Relaxed structures from a DFT study of these cases:
- an O vacancy with added F near the interface of amorphous Al2O3 on amorphous InGaZn4O7
- an O vacancy near the interface of amorphous Al2O3 on amorphous InGaZn4O7

They can include metastable forms and reference structures, such as a clean host or a free molecule. Learned potentials proposed many of the starting structures, and made any amorphous part.

A periodic cell (Al52FGa11In11O154Zn44, charge +1), relaxed in r2SCAN:
273
Lattice="11 0 0 0 11 0 0 0 25.5228" pbc="T T T"
O 2.176 0.298 0.013
Al 3.618 1.333 0.043
Zn 3.526 4.329 0.064
Zn 0.563 1.318 0.248
O 5.465 3.797 0.177
O 8.596 7.764 0.194
Al 10.666 4.551 0.345
Zn 2.26 6.906 0.345
Zn 5.104 8.624 0.39
Ga 6.648 0.495 0.501
Zn 10.529 7.865 0.542
O 7.048 9.733 0.552
In 7.588 5.83 0.685
O 3.218 8.798 0.804
Zn 8.606 2.314 1.402
O 2.987 5.569 1.446
O 6.021 7.205 1.445
O 3.927 1.878 1.696
O 10.409 1.562 1.848
O 6.865 1.373 2.102
O 7.746 3.987 2.065
O 10.836 4.463 2.136
O 0.864 7.584 2.11
In 7.751 8.471 2.129
In 5.681 3.194 2.278
Zn 4.455 6.52 2.375
Zn 1.34 5.684 2.577
O 8.693 6.607 2.567
Zn 2.352 8.89 2.636
Zn 10.711 10.901 2.807
Ga 3.032 0.96 3.045
O 9.539 9.367 2.983
O 1.664 10.679 3.033
Zn 0.319 2.783 3.182
O 4.872 4.89 3.33
In 8.929 4.827 3.641
Zn 10.487 7.693 3.554
O 3.794 7.907 3.62
O 6.953 9.604 3.664
Zn 6.325 0.625 3.825
O 2.154 2.45 3.803
O 4.409 10.986 3.78
O 5.454 2.511 4.391
O 1.933 5.482 4.444
Zn 5.231 9.007 4.422
Ga 8.65 10.046 4.625
O 10.192 3.397 4.719
In 3.416 3.873 4.663
O 10.278 0.199 4.801
Zn 5.724 5.805 4.832
O 0.935 8.405 4.842
O 9.933 6.343 5.049
Zn 2.605 7.305 5.075
Zn 1.03 10.364 5.208
O 7.547 5.046 5.267
O 7.663 0.479 5.354
Zn 4.327 0.651 5.628
O 6.361 7.431 5.569
In 0.361 4.871 5.757
O 8.924 8.688 5.846
Zn 9.436 1.63 5.91
Ga 8.133 6.895 5.913
O 2.467 0.352 6.103
O 4.637 4.703 6.093
In 6.447 3.3 6.167
O 4.992 9.814 6.19
In 10.778 8.014 6.604
O 1.83 3.652 6.666
O 3.271 7.748 6.823
Zn 6.606 10.85 6.881
O 5.412 1.528 7.016
Zn 1.532 1.723 6.975
O 8.221 2.55 7.142
Zn 5.363 8.191 7.222
Zn 2.938 9.683 7.257
O 0.574 6.223 7.432
O 0.838 9.585 7.399
O 10.722 1.572 7.573
O 8.715 6.908 7.741
Zn 4.665 5.18 7.975
O 6.245 4.108 8.206
Zn 2.352 6.863 8.234
O 6.706 9.671 8.393
Zn 4.246 1.298 8.539
Zn 9.73 2.961 8.549
Ga 1.958 3.913 8.526
O 5.584 6.817 8.538
Zn 0.07 10.909 8.557
Zn 7.033 2.433 8.752
Zn 7.286 5.689 8.839
O 3.829 10.415 8.84
O 2.562 2.196 8.882
Zn 10.242 5.806 8.941
O 3.109 5.183 9.142
In 8.287 8.55 9.099
O 0.37 4.061 9.418
O 8.786 4.557 9.379
O 9.489 10.202 9.557
O 5.718 1.515 9.886
O 2.339 7.757 9.879
Zn 5.633 10.318 10.024
O 8.587 2.149 10.108
O 10.451 7.227 10.237
O 1.073 0.032 10.251
O 7.507 7.145 10.417
Zn 5.503 7.332 10.406
In 2.775 9.709 10.541
Ga 8.511 0.415 10.638
In 2.142 1.772 10.932
Ga 8.391 3.814 11.127
Ga 1.073 7.296 11.1
O 4.682 8.927 11.12
Ga 5.426 2.607 11.322
Zn 3.439 5.225 11.257
Zn 10.725 9.923 11.283
O 7.157 10.405 11.253
O 6.596 4.048 11.439
Zn 0.288 4.405 11.4
O 3.543 0.418 11.621
O 3.717 3.294 11.554
Zn 8.967 7.022 11.701
O 9.523 5.075 11.917
O 1.592 5.733 12.037
O 4.866 6.31 11.973
O 0.625 2.608 12.072
O 1.26 8.882 12.059
O 9.582 0.326 12.176
O 9.478 8.72 12.473
Zn 6.418 5.574 12.847
Zn 4.242 8.165 12.837
Zn 8.034 9.895 12.905
O 5.693 1.7 13.035
Ga 10.148 1.86 12.975
O 8.554 2.808 12.988
Al 4.171 0.538 13.248
Zn 0.063 8.68 13.621
Zn 4.287 3.293 13.84
O 7.923 6.513 13.757
Zn 9.591 5.43 13.873
Al 1.633 5.791 14.022
O 2.901 7.164 13.974
O 4.411 9.986 13.965
O 3.221 1.666 14.127
Ga 7.088 2.532 14.053
Zn 1.576 2.644 14.141
O 0.119 6.865 14.23
O 6.184 4.169 14.32
O 0.15 4.301 14.262
O 2.834 4.439 14.3
O 10.99 1.497 14.501
O 7.193 10.035 14.624
O 5.599 7.821 14.654
Al 7.528 7.511 15.239
Al 5.545 9.582 15.237
F 0.294 9.699 15.197
Al 4.035 7.2 15.256
O 7.44 1.712 15.707
O 9.193 8.04 15.881
Al 10.89 6.896 16.021
Al 7.687 10.975 16.033
Al 10.527 1.25 16.144
O 4.639 3.22 16.148
Al 0.189 4.208 16.062
Al 5.969 4.65 16.073
O 1.424 5.678 16.055
O 4.381 5.683 16.103
O 9.398 10.904 16.149
O 1.713 3.098 16.236
Al 3.033 4.316 16.164
O 9.884 5.49 16.45
O 6.986 6.253 16.402
O 5.296 10.998 16.509
O 3.479 8.004 16.718
Al 10.158 9.374 16.7
O 6.503 8.809 16.764
O 10.238 2.896 16.873
Al 4.774 1.686 17.024
O 7.386 3.957 16.99
O 0.476 8.181 17.106
O 0.665 0.604 17.246
Al 7.662 2.27 17.519
Al 8.431 5.319 17.479
Al 1.659 1.951 17.581
O 7.504 0.094 17.829
Al 3.635 6.335 17.762
Al 2.08 8.519 17.76
O 3.286 1.39 17.91
O 3.133 4.638 17.98
Al 6.502 7.408 17.968
Al 6.004 10.148 18.062
O 6.003 2.241 18.233
O 9.577 9.489 18.508
O 5.17 6.387 18.581
O 8.956 1.842 18.729
O 7.834 6.531 18.696
O 2.461 7.136 18.751
O 2.249 9.934 18.759
O 1.153 2.961 18.925
Al 10.286 3.06 18.96
O 9.216 4.486 18.953
O 5.928 8.727 19.14
Al 8.97 0.097 19.168
Al 3.308 0.236 19.263
O 5.049 0.036 19.367
Al 2.531 4.159 19.583
Al 5.665 3.024 19.756
Al 9.951 8.393 19.871
O 3.889 2.997 20.141
O 6.51 4.542 20.098
O 1.145 5.284 20.092
Al 8.331 5.499 20.143
O 0.678 8.389 20.166
O 10.641 0.245 20.267
Al 5.293 5.805 20.252
O 9.558 6.809 20.444
Al 1.906 6.986 20.404
Al 1.099 10.101 20.395
O 7.762 10.922 20.496
O 3.633 5.467 20.694
Al 5.002 8.56 20.652
O 2.395 0.319 20.773
Al 6.096 0.295 20.896
O 10.495 3.017 20.856
O 3.279 8.29 21.037
O 5.871 2.01 21.178
O 5.862 7.111 21.282
Al 0.512 4.347 21.416
O 9.277 9.063 21.395
Al 10.724 1.438 21.642
O 5.306 9.923 21.688
Al 4.239 2.567 21.89
O 2.133 3.745 22.043
O 8.349 5.524 21.992
Al 9.038 7.315 22.109
Al 8.448 10.47 22.136
O 1.827 6.598 22.179
O 0.882 10.027 22.382
O 9.225 1.127 22.496
Al 3.264 5.289 22.544
Al 2.305 0.255 22.578
O 3.924 1.071 22.765
O 4.692 4.025 22.845
Al 2.968 8.023 22.806
O 1.047 1.588 22.903
O 6.849 0.271 22.977
O 10.738 4.788 22.963
O 7.663 7.825 23.082
O 4.201 6.78 23.225
Al 5.985 7.169 23.16
O 10.438 7.507 23.23
Al 8.898 4.587 23.349
O 7.528 3.348 23.401
Al 5.062 10.515 23.404
Al 7.895 1.626 23.535
Al 10.683 9.27 23.505
O 3.235 9.802 23.515
Al 0.771 6.328 23.665
Al 1.609 3.225 23.766
O 9.017 9.899 23.793
Al 6.016 4.154 24.039
O 2.244 5.052 24.111
O 5.76 8.836 24.106
O 6.525 5.811 24.265
O 1.896 7.851 24.252
Al 7.749 8.871 24.539
O 2.998 2.692 24.727
O 5.046 0.389 25.085
O 0.374 3.125 25.109
O 9.055 4.711 25.133
Al 2.132 9.546 25.067
O 0.304 9.52 25.191
O 8.034 1.447 25.263
O 0.315 6.125 25.432

A periodic cell (Al52FGa11In11O154Zn44, charge +1), relaxed in HSE06:
273
Lattice="11 0 0 0 11 0 0 0 25.5228" pbc="T T T"
Al 3.598 1.362 0.014
Zn 3.545 4.384 0.038
Zn 0.544 1.361 0.172
O 5.483 3.853 0.157
O 8.567 7.775 0.171
Al 10.666 4.601 0.336
Zn 2.23 6.964 0.348
Zn 5.086 8.639 0.366
Ga 6.631 0.503 0.491
Zn 10.515 7.91 0.464
O 7.008 9.74 0.552
In 7.573 5.839 0.659
O 3.196 8.843 0.769
Zn 8.61 2.297 1.406
O 2.986 5.612 1.42
O 6.005 7.211 1.413
O 3.937 1.867 1.677
O 10.428 1.563 1.816
O 7.765 3.981 2.046
O 6.858 1.362 2.097
O 10.854 4.484 2.121
O 0.868 7.597 2.101
In 7.743 8.456 2.093
In 5.714 3.194 2.244
Zn 4.459 6.52 2.366
O 8.643 6.586 2.545
Zn 1.36 5.698 2.573
Zn 2.375 8.887 2.604
Zn 10.707 10.891 2.744
O 9.542 9.351 2.917
Ga 3.057 0.962 3.033
O 1.678 10.678 3.028
Zn 0.332 2.788 3.152
O 4.873 4.871 3.291
Zn 10.492 7.698 3.545
In 8.944 4.818 3.619
O 3.794 7.904 3.62
O 6.958 9.584 3.615
O 4.392 0.008 3.837
Zn 6.301 0.635 3.841
O 2.173 2.433 3.804
O 5.524 2.535 4.348
O 1.961 5.45 4.444
Zn 5.296 8.929 4.42
In 3.451 3.85 4.614
Ga 8.649 10.007 4.561
O 10.283 0.153 4.745
O 10.207 3.383 4.689
Zn 5.762 5.708 4.815
O 0.935 8.382 4.871
O 9.971 6.294 5.006
Zn 2.613 7.298 5.081
Zn 1.055 10.338 5.082
O 7.674 0.411 5.333
O 7.585 5.006 5.266
O 6.355 7.361 5.529
Zn 4.255 0.444 5.726
In 0.39 4.822 5.734
O 8.945 8.62 5.733
Zn 9.42 1.541 5.878
Ga 8.135 6.864 5.862
O 4.643 4.633 6.073
O 2.396 0.179 6.21
In 6.441 3.216 6.153
O 5.093 9.721 6.187
In 10.749 7.94 6.59
O 1.796 3.571 6.689
O 3.245 7.698 6.86
Zn 6.645 10.771 6.888
O 5.379 1.434 7.019
Zn 1.524 1.652 6.992
O 8.178 2.423 7.113
Zn 5.304 8.096 7.194
O 0.564 6.151 7.418
Zn 2.751 9.556 7.454
O 10.707 1.44 7.556
O 0.759 9.371 7.606
O 8.728 6.918 7.69
Zn 4.673 5.086 7.968
O 6.255 4.02 8.179
Zn 2.32 6.777 8.264
Zn 9.713 2.833 8.468
Ga 1.965 3.803 8.544
O 5.607 6.738 8.508
O 6.78 9.646 8.453
Zn 4.229 1.149 8.565
Zn 0.059 10.828 8.618
Zn 6.959 2.297 8.722
Zn 7.318 5.645 8.702
O 2.564 2.092 8.907
O 3.837 10.264 8.935
Zn 10.313 5.719 8.969
O 3.118 5.087 9.125
In 8.318 8.471 9.125
O 8.811 4.481 9.182
O 0.397 3.976 9.448
O 9.481 10.116 9.651
O 5.687 1.39 9.911
O 2.385 7.66 9.926
O 8.575 2.039 10.051
Zn 5.666 10.188 10.067
O 10.457 7.097 10.314
O 1.175 10.945 10.251
O 7.562 7.034 10.404
Zn 5.555 7.235 10.379
Ga 8.51 0.341 10.735
In 2.85 9.564 10.699
Ga 8.424 3.746 10.873
In 2.19 1.642 10.987
Ga 1.093 7.217 11.122
Zn 3.456 5.069 11.241
O 4.766 8.774 11.259
Zn 10.751 9.916 11.273
Ga 5.436 2.418 11.395
O 6.687 3.795 11.423
Zn 0.41 4.3 11.439
O 7.109 10.432 11.361
O 3.738 3.142 11.533
O 3.524 0.262 11.826
O 9.577 4.837 11.773
Zn 8.998 6.891 11.772
O 4.984 6.064 11.9
O 1.176 8.827 12.026
O 9.694 0.326 12.143
O 1.673 5.692 12.066
O 0.714 2.523 12.164
O 9.317 8.658 12.597
Zn 6.499 5.268 12.767
Zn 4.703 7.715 12.963
Zn 7.718 9.638 13.002
Ga 10.203 1.78 13.06
O 5.669 1.615 13.158
O 8.636 2.776 13.261
Al 4.137 0.49 13.438
O 8.085 6.133 13.623
Zn 10.938 8.693 13.601
Zn 9.407 4.713 13.749
O 3.004 7.383 13.899
Zn 4.307 3.25 14.007
Al 1.823 5.949 14.034
O 6.377 8.215 14.118
O 3.203 1.654 14.249
Ga 7.096 2.421 14.182
Zn 1.566 2.678 14.211
O 0.3 6.96 14.22
O 6.196 4.089 14.35
O 2.864 4.491 14.271
O 4.234 9.911 14.343
O 0.109 4.229 14.35
O 0.031 1.409 14.591
O 7.128 10.601 14.617
F 1.439 9.639 14.705
Al 7.721 7.301 14.928
Al 2.916 8.781 14.914
Al 5.782 9.603 15.205
O 9.168 8.059 15.74
O 7.649 1.892 15.902
Al 10.974 6.923 15.95
Al 5.913 4.812 16.046
O 1.479 5.773 16.029
Al 0.229 4.278 16.117
O 4.394 5.78 16.065
Al 7.72 0.162 16.152
Al 10.532 1.265 16.231
O 4.654 3.282 16.182
Al 3.096 4.446 16.152
O 9.465 10.815 16.18
O 1.753 3.214 16.259
O 7.013 6.389 16.265
O 9.966 5.592 16.543
O 5.404 0.206 16.568
O 3.175 8.344 16.581
O 6.296 8.902 16.745
O 10.251 2.962 16.933
Al 9.836 9.248 16.901
O 7.336 4.163 17.007
O 0.376 8.365 16.97
Al 4.835 1.805 17.121
O 0.721 0.711 17.303
Al 8.449 5.452 17.462
Al 3.592 6.525 17.51
Al 1.701 2.069 17.592
Al 7.738 2.564 17.597
Al 1.925 8.673 17.82
O 7.565 0.001 17.914
O 3.126 4.794 17.948
Al 6.457 7.503 17.872
O 3.314 1.499 17.958
Al 5.967 10.235 18.061
O 6.094 2.353 18.308
O 5.083 6.57 18.49
O 7.782 6.618 18.632
O 2.431 7.236 18.648
O 9.488 9.467 18.635
O 8.957 1.895 18.757
O 2.197 10.056 18.827
O 1.166 3.077 18.925
Al 10.296 3.131 18.965
O 9.151 4.535 18.964
O 5.963 8.818 19.139
Al 8.92 0.151 19.222
Al 3.294 0.341 19.294
O 5.032 0.117 19.392
Al 2.541 4.285 19.514
Al 5.663 3.135 19.805
Al 9.972 8.486 20.012
O 3.891 3.13 20.128
O 6.463 4.688 20.08
O 1.138 5.356 20.085
Al 8.244 5.584 20.124
Al 5.228 5.949 20.138
O 0.703 8.444 20.132
O 10.616 0.28 20.277
O 9.42 6.934 20.449
Al 1.994 7.021 20.353
Al 1.115 10.178 20.415
O 3.588 5.597 20.648
Al 5.02 8.654 20.624
O 7.755 10.952 20.57
O 2.379 0.439 20.8
O 10.512 3.053 20.847
Al 6.082 0.379 20.921
O 3.292 8.357 20.998
O 5.83 2.093 21.202
O 5.844 7.181 21.241
Al 0.556 4.368 21.393
Al 10.712 1.478 21.648
O 9.415 9.162 21.567
O 5.29 9.999 21.692
Al 4.155 2.658 21.886
O 2.18 3.772 22.037
O 8.371 5.542 21.993
O 1.831 6.661 22.146
Al 9.017 7.311 22.154
Al 8.42 10.53 22.205
O 0.894 10.087 22.366
O 9.222 1.18 22.529
Al 3.268 5.361 22.521
Al 2.293 0.329 22.596
O 3.898 1.154 22.788
O 4.68 4.101 22.834
Al 2.963 8.08 22.768
O 1.023 1.652 22.916
O 10.777 4.797 22.943
O 6.827 0.342 22.988
O 7.638 7.891 23.046
Al 5.966 7.22 23.119
O 4.195 6.841 23.188
O 10.427 7.507 23.241
Al 8.934 4.601 23.334
O 7.534 3.399 23.4
Al 10.615 9.305 23.404
Al 5.042 10.566 23.402
Al 7.877 1.682 23.548
O 3.227 9.85 23.488
Al 0.797 6.368 23.646
Al 1.598 3.299 23.765
O 8.967 9.954 23.855
Al 6.017 4.215 24.009
O 2.248 5.107 24.083
O 5.748 8.877 24.086
O 6.512 5.871 24.237
O 1.908 7.882 24.223
Al 7.708 8.896 24.541
O 2.967 2.747 24.751
Al 2.104 9.576 25.014
O 5.03 0.419 25.078
O 0.36 3.182 25.096
O 9.062 4.762 25.111
O 0.281 9.542 25.107
O 8.002 1.479 25.265
O 0.323 6.164 25.414
O 2.154 0.33 25.482

A periodic cell (Al52Ga11In11O155Zn44), relaxed in r2SCAN:
273
Lattice="11 0 0 0 11 0 0 0 25.5228" pbc="T T T"
Al 3.597 1.37 0.045
Zn 3.54 4.392 0.044
Zn 0.542 1.351 0.225
O 5.479 3.851 0.166
O 8.569 7.775 0.181
Al 10.659 4.592 0.351
Zn 2.231 6.964 0.372
Zn 5.082 8.637 0.379
Ga 6.63 0.509 0.508
Zn 10.514 7.903 0.494
O 7.012 9.744 0.567
In 7.562 5.83 0.665
O 3.201 8.845 0.798
Zn 8.608 2.297 1.437
O 2.979 5.603 1.438
O 6.001 7.206 1.43
O 3.931 1.872 1.707
O 10.412 1.552 1.851
O 6.86 1.362 2.122
O 7.749 3.982 2.056
O 10.838 4.474 2.141
O 0.864 7.591 2.101
In 7.742 8.46 2.117
In 5.686 3.19 2.273
Zn 4.456 6.513 2.384
Zn 1.349 5.69 2.593
O 8.677 6.595 2.562
Zn 2.36 8.886 2.644
Zn 10.725 10.886 2.813
O 9.54 9.354 2.955
O 1.669 10.665 3.038
Ga 3.04 0.94 3.056
Zn 0.328 2.773 3.172
O 4.856 4.869 3.325
Zn 10.477 7.674 3.548
In 8.938 4.809 3.636
O 3.788 7.893 3.631
O 6.945 9.578 3.654
O 2.152 2.419 3.814
O 4.4 10.971 3.816
Zn 6.307 0.614 3.852
O 5.484 2.504 4.383
Zn 5.263 8.937 4.445
O 1.946 5.444 4.453
Ga 8.645 10.004 4.606
O 10.192 3.351 4.708
In 3.423 3.826 4.68
O 10.282 0.146 4.8
Zn 5.732 5.736 4.835
O 0.919 8.347 4.857
O 9.953 6.281 5.036
Zn 2.604 7.28 5.089
O 7.559 4.999 5.272
Zn 1.004 10.289 5.257
O 7.666 0.426 5.356
O 6.35 7.371 5.563
Zn 4.303 0.512 5.692
In 0.375 4.8 5.758
O 8.924 8.618 5.789
Zn 9.438 1.564 5.909
Ga 8.124 6.844 5.906
O 4.651 4.646 6.102
O 2.455 0.219 6.178
In 6.456 3.222 6.18
O 5.059 9.741 6.209
In 10.746 7.912 6.617
O 1.85 3.564 6.655
O 3.271 7.7 6.843
Zn 6.648 10.779 6.912
O 5.407 1.441 7.029
Zn 1.548 1.637 7.008
O 8.212 2.453 7.142
Zn 5.366 8.134 7.248
O 0.585 6.133 7.438
O 0.785 9.488 7.425
Zn 2.853 9.579 7.404
O 10.729 1.474 7.572
O 8.754 6.867 7.72
Zn 4.694 5.101 7.987
O 6.261 4.02 8.211
Zn 2.361 6.761 8.234
O 6.761 9.583 8.423
Zn 9.737 2.852 8.531
Ga 1.996 3.805 8.522
O 5.616 6.739 8.536
Zn 4.265 1.155 8.57
Zn 0.077 10.832 8.607
Zn 7.022 2.337 8.784
Zn 7.319 5.603 8.841
O 2.59 2.086 8.872
O 3.869 10.269 8.934
Zn 10.273 5.692 8.972
O 3.133 5.09 9.131
In 8.349 8.463 9.145
O 8.808 4.444 9.318
O 0.414 3.967 9.414
O 9.518 10.118 9.63
O 5.721 1.377 9.917
O 2.375 7.672 9.868
O 8.597 2.022 10.079
Zn 5.679 10.182 10.072
O 10.438 7.151 10.234
O 1.179 10.938 10.226
O 7.545 7.035 10.425
Zn 5.537 7.254 10.399
In 2.853 9.56 10.7
Ga 8.552 0.326 10.756
In 2.189 1.645 10.958
Ga 8.458 3.664 11.09
Ga 1.076 7.228 11.072
Zn 3.467 5.08 11.232
O 4.768 8.79 11.276
Zn 10.777 9.907 11.322
O 7.163 10.345 11.324
Ga 5.433 2.439 11.38
O 6.648 3.854 11.377
Zn 0.419 4.304 11.4
O 3.729 3.153 11.501
Zn 9.01 6.943 11.743
O 3.535 0.278 11.8
O 9.626 4.919 11.8
O 4.965 6.087 11.918
O 1.679 5.7 12.014
O 1.211 8.804 12.003
O 0.721 2.539 12.128
O 9.743 0.325 12.152
O 9.382 8.668 12.599
Zn 6.518 5.316 12.749
O 8.557 2.687 12.976
Zn 4.671 7.739 12.999
Zn 7.756 9.616 13.009
O 5.661 1.623 13.134
Ga 10.211 1.829 13.058
Al 4.12 0.485 13.427
O 8.066 6.217 13.6
Zn 10.979 8.777 13.695
Zn 9.712 5.229 13.758
O 2.968 7.401 13.89
Zn 4.318 3.264 13.967
Al 1.85 5.982 13.972
Ga 7.125 2.453 14.102
O 0.15 6.782 14.087
O 6.33 8.222 14.125
O 3.211 1.669 14.246
Zn 1.571 2.658 14.18
O 2.85 4.489 14.216
O 10.994 4.023 14.337
O 6.217 4.106 14.318
O 4.175 9.912 14.327
O 0.049 1.361 14.558
O 7.102 10.581 14.589
Al 7.691 7.342 14.932
Al 2.763 8.823 14.915
O 1.176 9.45 14.938
Al 5.719 9.617 15.204
O 9.182 8.057 15.717
O 7.67 1.891 15.823
O 1.455 5.766 15.925
Al 10.964 6.926 15.895
Al 5.919 4.81 16.02
O 4.403 5.785 16.028
Al 7.75 0.154 16.092
O 4.643 3.289 16.142
Al 0.19 4.232 16.074
Al 3.08 4.468 16.11
Al 10.565 1.221 16.198
O 1.748 3.218 16.24
O 9.475 10.801 16.165
O 7.023 6.387 16.262
O 5.348 0.185 16.538
O 9.951 5.565 16.472
O 3.206 8.304 16.573
O 6.309 8.905 16.73
O 10.252 2.92 16.934
Al 9.902 9.238 16.872
O 7.332 4.148 17.002
Al 4.8 1.801 17.069
O 0.314 8.199 17.137
O 0.711 0.708 17.34
Al 8.452 5.446 17.432
Al 3.62 6.565 17.479
Al 1.688 2.081 17.582
Al 7.72 2.526 17.553
Al 1.924 8.646 17.783
O 7.543 0.05 17.865
O 3.3 1.504 17.943
O 3.108 4.828 17.907
Al 6.478 7.507 17.863
Al 5.96 10.238 18.031
O 6.064 2.338 18.264
O 5.109 6.561 18.474
O 7.805 6.623 18.62
O 9.473 9.489 18.609
O 2.477 7.25 18.667
O 8.924 1.911 18.769
O 2.176 10.035 18.806
O 1.166 3.095 18.916
Al 10.288 3.125 18.942
O 9.18 4.55 18.938
O 5.98 8.826 19.132
Al 8.906 0.16 19.198
Al 3.271 0.324 19.261
O 5.013 0.103 19.372
Al 2.539 4.312 19.478
Al 5.659 3.133 19.765
Al 9.962 8.474 19.971
O 3.885 3.148 20.098
O 6.474 4.679 20.061
O 1.144 5.371 20.086
Al 8.264 5.578 20.107
Al 5.24 5.947 20.128
O 0.692 8.441 20.163
O 10.61 0.286 20.274
O 9.449 6.913 20.444
Al 1.99 7.042 20.354
Al 1.101 10.174 20.4
O 3.6 5.604 20.649
Al 5.023 8.659 20.617
O 7.741 10.967 20.551
O 2.376 0.429 20.785
O 10.508 3.057 20.84
Al 6.062 0.381 20.883
O 3.294 8.375 21.013
O 5.82 2.092 21.173
O 5.85 7.184 21.238
Al 0.56 4.367 21.384
O 9.373 9.151 21.527
Al 10.705 1.484 21.643
O 5.3 10.003 21.692
Al 4.144 2.668 21.86
O 2.186 3.768 22.041
O 8.365 5.543 21.988
Al 9.02 7.324 22.14
O 1.836 6.668 22.157
Al 8.411 10.529 22.188
O 0.887 10.086 22.376
O 9.217 1.18 22.527
Al 3.273 5.365 22.52
Al 2.293 0.327 22.586
O 3.898 1.16 22.771
O 4.682 4.101 22.826
Al 2.963 8.089 22.782
O 1.023 1.652 22.913
O 10.781 4.794 22.944
O 6.828 0.342 23.011
Al 5.968 7.22 23.121
O 7.642 7.882 23.058
O 4.197 6.846 23.197
O 10.429 7.517 23.243
Al 8.932 4.599 23.329
O 7.529 3.393 23.401
Al 10.625 9.311 23.433
Al 5.05 10.582 23.404
O 3.228 9.861 23.506
Al 7.883 1.678 23.565
Al 0.796 6.371 23.655
Al 1.598 3.289 23.771
O 8.972 9.953 23.846
Al 6.01 4.207 24.011
O 2.249 5.105 24.091
O 5.749 8.881 24.098
O 6.505 5.867 24.24
O 1.911 7.885 24.248
Al 7.712 8.899 24.547
O 2.976 2.747 24.756
Al 2.109 9.582 25.044
O 5.028 0.432 25.088
O 0.363 3.168 25.117
O 9.06 4.754 25.113
O 0.281 9.545 25.137
O 8.014 1.482 25.288
O 0.317 6.157 25.423
O 2.154 0.335 25.518
